Relaxed surfaces of LaNi3Mn2 (Cmmm)

Miller indices refer to the conventional cell with roughly a = 5.2 Å, b = 9.0 Å, c = 4.1 Å. A slab's termination, or an adsorbate's site, needn't be the most stable one. Unless it was free, the lattice is the bulk crystal's, which may come from another functional.

A (110) slab (2 La, 4 Mn and 6 Ni atoms, net moment 0.9 μB), relaxed in RPBE with the first 6 atoms held:
12
Lattice="4.1384 0 0 0 5.2058 0 0 0 23.0825" pbc="T T F"
Ni 0 0.147 6.903
Mn 2.069 3.862 7.134
Ni 2.069 1.252 7.481
Ni 0 2.58 7.92
La 0 0 9.537
Mn 2.069 2.603 9.537
Ni 0 2.644 11.133
Mn 2.069 1.369 11.796
Ni 2.069 3.913 11.815
Ni 0 0.039 12.524
Mn 2.069 0.079 13.913
La 0 2.71 13.962

A (110) slab (2 La, 4 Mn and 6 Ni atoms, net moment 0.9 μB), relaxed in RPBE with the first 6 atoms held:
12
Lattice="4.1384 0 0 0 5.2058 0 0 0 23.0825" pbc="T T F"
Mn 2.069 0.062 6.677
La 0 2.7 6.671
Ni 0 0.03 8.065
Mn 2.069 1.329 8.808
Ni 2.069 3.932 8.808
Ni 0 2.652 9.537
La 0 0 11.08
Mn 2.069 2.609 11.079
Ni 0 2.579 12.699
Ni 2.069 1.251 13.131
Mn 2.069 3.862 13.482
Ni 0 0.146 13.713

A (110) slab with N added as an adsorbate (4 La, 8 Mn, 1 N and 12 Ni atoms, net moment 0.1 μB), relaxed in RPBE with the first 12 atoms held:
25
Lattice="4.1384 5.2058 0 -4.1384 5.2058 0 0 0 23.0825" pbc="T T F"
Ni 0 0.147 6.903
Ni 0 5.353 6.903
Mn -2.069 3.862 7.134
Mn 2.069 3.862 7.134
Ni -2.069 6.458 7.481
Ni 2.069 6.458 7.481
Ni 0 2.58 7.92
Ni 0 7.785 7.92
La 0 0 9.537
Mn -2.069 2.603 9.537
Mn 2.069 2.603 9.537
La 0 5.206 9.537
Ni 0 2.7 11.135
Ni 0 7.795 11.157
Ni -2.104 3.921 11.812
Ni 2.104 3.921 11.812
Mn -2.126 6.573 11.814
Mn 2.126 6.573 11.814
Ni 0 5.293 12.37
Ni 0 10.406 12.622
Mn -1.899 5.301 13.947
Mn 1.899 5.301 13.947
La 0 2.781 14.028
La 0 7.849 14.037
N 0 5.261 14.436

A (110) slab with N added as an adsorbate (4 La, 8 Mn, 1 N and 12 Ni atoms, net moment 0.2 μB), relaxed in RPBE with the first 12 atoms held:
25
Lattice="4.1384 5.2058 0 -4.1384 5.2058 0 0 0 23.0825" pbc="T T F"
Ni 0 0.147 6.903
Ni 0 5.353 6.903
Mn -2.069 3.862 7.134
Mn 2.069 3.862 7.134
Ni -2.069 6.458 7.481
Ni 2.069 6.458 7.481
Ni 0 2.58 7.92
Ni 0 7.785 7.92
La 0 0 9.537
Mn -2.069 2.603 9.537
Mn 2.069 2.603 9.537
La 0 5.206 9.537
Ni -0.003 2.656 11.153
Ni 0.002 7.862 11.153
Mn -2.069 6.545 11.748
Ni -2.069 3.916 11.805
Ni 2.069 3.907 11.81
Mn 2.069 6.586 11.826
Ni 0.001 5.181 12.51
Ni -0.001 10.387 12.508
Mn -2.071 5.326 13.912
Mn 2.069 5.274 13.873
La 0.1 2.612 14.171
La -0.1 7.818 14.17
N -2.069 6.855 14.878

A (110) slab with N added as an adsorbate (4 La, 8 Mn, 1 N and 12 Ni atoms, net moment 0.2 μB), relaxed in RPBE with the first 12 atoms held:
25
Lattice="4.1384 5.2058 0 -4.1384 5.2058 0 0 0 23.0825" pbc="T T F"
Ni 0 0.147 6.903
Ni 0 5.353 6.903
Mn -2.069 3.862 7.134
Mn 2.069 3.862 7.134
Ni -2.069 6.458 7.481
Ni 2.069 6.458 7.481
Ni 0 2.58 7.92
Ni 0 7.785 7.92
La 0 0 9.537
Mn -2.069 2.603 9.537
Mn 2.069 2.603 9.537
La 0 5.206 9.537
Ni 0.002 2.651 11.142
Ni -0.002 7.856 11.142
Ni -2.069 3.947 11.733
Ni 2.069 3.905 11.797
Mn -2.069 6.559 11.83
Mn 2.069 6.566 11.787
Ni -0.003 0.019 12.505
Ni 0.003 5.225 12.505
Mn -2.069 5.197 13.945
Mn 2.069 5.203 13.875
La -0.106 2.688 14.157
La 0.106 7.894 14.157
N -2.069 3.639 14.866

A (110) slab (4 La, 8 Mn and 12 Ni atoms, net moment 1.6 μB), relaxed in RPBE with the first 12 atoms held:
24
Lattice="4.1384 5.2058 0 -4.1384 5.2058 0 0 0 23.0825" pbc="T T F"
Ni 0 0.147 6.903
Ni 0 5.353 6.903
Mn -2.069 3.862 7.134
Mn 2.069 3.862 7.134
Ni -2.069 6.458 7.481
Ni 2.069 6.458 7.481
Ni 0 2.58 7.92
Ni 0 7.785 7.92
La 0 0 9.537
Mn -2.069 2.603 9.537
Mn 2.069 2.603 9.537
La 0 5.206 9.537
Ni 0 2.644 11.128
Ni 0 7.85 11.128
Ni -2.07 3.91 11.811
Ni 2.069 3.909 11.813
Mn -2.069 6.571 11.794
Mn 2.069 6.572 11.793
Ni -0.001 0.032 12.527
Ni 0 5.237 12.526
Mn -2.069 5.277 13.909
Mn 2.069 5.278 13.91
La -0.001 2.703 13.959
La 0.001 7.908 13.959
